Relaxed structures: Fm-3m BaS(100) on Pnma GeS(100)

4 cells of BaS(100) on 5 of GeS(100), with [011] along [001]; the film is strained by −0.3% and −2.4% in the plane and +0.7% along its normal. The learned potential PET-MAD placed the film on the substrate, for up to three pairs of terminations. DFT then relaxed up to 6 Å on each side of the interface, with the rest of the substrate held and the rest of the film rigid, and the same atoms of each slab alone.

The interface (24 Ba, 50 Ge and 74 S atoms), relaxed in r2SCAN+rVV10:
148
Lattice="0 4.4093 0 -18.0104 0 0 0 0 56" pbc="T T F"
Ge -15.31 2.646 6.55
Ge -11.707 2.646 6.55
Ge -8.105 2.646 6.55
Ge -4.503 2.646 6.55
Ge -0.901 2.646 6.55
S -17.108 4.247 6.861
S -13.505 4.247 6.861
S -9.903 4.247 6.861
S -6.301 4.247 6.861
S -2.699 4.247 6.861
S -15.305 2.056 8.892
S -11.703 2.056 8.892
S -8.101 2.056 8.892
S -4.499 2.056 8.892
S -0.897 2.056 8.892
Ge -17.107 0.457 9.193
Ge -13.505 0.457 9.193
Ge -9.902 0.457 9.193
Ge -6.3 0.457 9.193
Ge -2.698 0.457 9.193
Ge -15.309 3.83 11.915
Ge -11.707 3.83 11.915
Ge -8.105 3.83 11.915
Ge -4.503 3.83 11.915
Ge -0.901 3.83 11.915
S -17.11 2.235 12.21
S -13.508 2.235 12.21
S -9.906 2.235 12.21
S -6.304 2.235 12.21
S -2.702 2.235 12.21
S -15.309 0.03 14.28
S -11.707 0.03 14.28
S -8.105 0.03 14.28
S -4.503 0.03 14.28
S -0.901 0.03 14.28
Ge -17.11 1.626 14.575
Ge -13.508 1.626 14.575
Ge -9.906 1.626 14.575
Ge -6.304 1.626 14.575
Ge -2.702 1.626 14.575
Ge -15.309 2.784 17.174
Ge -11.707 2.784 17.174
Ge -8.105 2.784 17.174
Ge -4.503 2.784 17.174
Ge -0.901 2.784 17.174
S -17.11 4.379 17.469
S -13.508 4.379 17.469
S -9.906 4.379 17.469
S -6.304 4.379 17.469
S -2.702 4.379 17.469
S -15.309 2.174 19.539
S -11.707 2.174 19.539
S -8.105 2.174 19.539
S -4.503 2.174 19.539
S -0.901 2.174 19.539
Ge -17.11 0.579 19.834
Ge -13.508 0.579 19.834
Ge -9.906 0.579 19.834
Ge -6.304 0.579 19.834
Ge -2.702 0.579 19.834
Ge -15.309 3.83 22.433
Ge -11.707 3.83 22.433
Ge -8.105 3.83 22.433
Ge -4.503 3.83 22.433
Ge -0.901 3.83 22.433
S -17.11 2.235 22.729
S -13.508 2.235 22.729
S -9.906 2.235 22.729
S -6.304 2.235 22.729
S -2.702 2.235 22.729
S -15.309 0.03 24.798
S -11.707 0.03 24.798
S -8.105 0.03 24.798
S -4.503 0.03 24.798
S -0.901 0.03 24.798
Ge -17.11 1.626 25.094
Ge -13.508 1.626 25.094
Ge -9.906 1.626 25.094
Ge -6.304 1.626 25.094
Ge -2.702 1.626 25.094
Ge -15.316 2.744 27.731
Ge -11.647 2.747 27.769
Ge -0.969 2.744 27.784
Ge -8.034 2.739 27.851
Ge -4.565 2.738 27.867
S -17.122 4.335 28.034
S -13.502 4.337 28.029
S -9.881 4.334 28.065
S -6.303 4.308 28.068
S -2.728 4.329 28.077
S -15.309 2.132 30.1
S -11.732 2.121 30.149
S -0.878 2.116 30.171
Ge -17.085 0.521 30.349
Ge -13.529 0.527 30.336
S -8.142 2.11 30.31
S -4.48 2.102 30.334
Ge -9.957 0.496 30.468
Ge -2.658 0.493 30.51
Ge -6.322 0.556 30.829
Ba -17.612 3.101 33.347
Ba -13.171 3.092 33.343
S -6.384 1 33.377
Ba -8.722 3.148 33.377
Ba -4.062 3.156 33.39
S -15.395 0.885 33.498
S -10.894 0.931 33.491
S -1.886 0.946 33.486
Ba -15.394 0.915 36.608
Ba -10.909 0.922 36.618
Ba -6.391 0.93 36.618
Ba -1.871 0.924 36.621
S -17.655 3.126 36.575
S -13.138 3.125 36.574
S -8.623 3.131 36.562
S -4.155 3.131 36.567
S -15.395 0.921 39.81
S -10.893 0.921 39.81
S -6.39 0.921 39.81
S -1.887 0.921 39.81
Ba -17.646 3.126 39.81
Ba -13.144 3.126 39.81
Ba -8.641 3.126 39.81
Ba -4.139 3.126 39.81
Ba -15.395 0.921 43.028
Ba -10.893 0.921 43.028
Ba -6.39 0.921 43.028
Ba -1.887 0.921 43.028
S -17.646 3.126 43.028
S -13.144 3.126 43.028
S -8.641 3.126 43.028
S -4.139 3.126 43.028
Ba -17.643 3.131 46.249
Ba -13.14 3.131 46.249
Ba -8.637 3.131 46.249
Ba -4.135 3.131 46.249
S -15.393 0.928 46.258
S -10.89 0.928 46.258
S -6.388 0.928 46.258
S -1.885 0.928 46.258
Ba -15.392 0.921 49.411
Ba -10.889 0.921 49.411
Ba -6.386 0.921 49.411
Ba -1.884 0.921 49.411
S -17.644 3.127 49.397
S -13.141 3.127 49.397
S -8.638 3.127 49.397
S -4.136 3.127 49.397

The strained slab of Fm-3m BaS(100) alone (24 Ba and 24 S atoms), relaxed in r2SCAN+rVV10:
48
Lattice="0 4.4093 0 -18.0104 0 0 0 0 30.24" pbc="T T F"
S -15.395 0.921 7.142
S -10.892 0.922 7.142
S -6.39 0.921 7.142
S -1.887 0.921 7.142
Ba -17.644 3.123 7.126
Ba -13.142 3.123 7.127
Ba -8.64 3.125 7.126
Ba -4.136 3.125 7.128
Ba -15.398 0.919 10.291
Ba -10.896 0.918 10.29
Ba -6.393 0.918 10.288
Ba -1.89 0.92 10.29
S -17.649 3.126 10.284
S -13.147 3.126 10.284
S -8.645 3.125 10.283
S -4.141 3.126 10.283
S -15.398 0.917 13.513
S -10.895 0.917 13.513
S -6.392 0.917 13.513
S -1.89 0.917 13.513
Ba -17.649 3.121 13.513
Ba -13.146 3.121 13.513
Ba -8.644 3.121 13.513
Ba -4.141 3.121 13.513
Ba -15.398 0.917 16.731
Ba -10.895 0.917 16.731
Ba -6.392 0.917 16.731
Ba -1.89 0.917 16.731
S -17.649 3.121 16.731
S -13.146 3.121 16.731
S -8.644 3.121 16.731
S -4.141 3.121 16.731
S -15.395 0.923 19.962
S -10.893 0.923 19.962
S -6.39 0.923 19.962
S -1.887 0.923 19.962
Ba -17.645 3.126 19.953
Ba -13.142 3.126 19.953
Ba -8.64 3.126 19.953
Ba -4.137 3.126 19.953
Ba -15.394 0.917 23.114
Ba -10.892 0.917 23.114
Ba -6.389 0.917 23.114
Ba -1.886 0.917 23.114
S -17.646 3.122 23.1
S -13.143 3.122 23.1
S -8.641 3.122 23.1
S -4.138 3.122 23.1
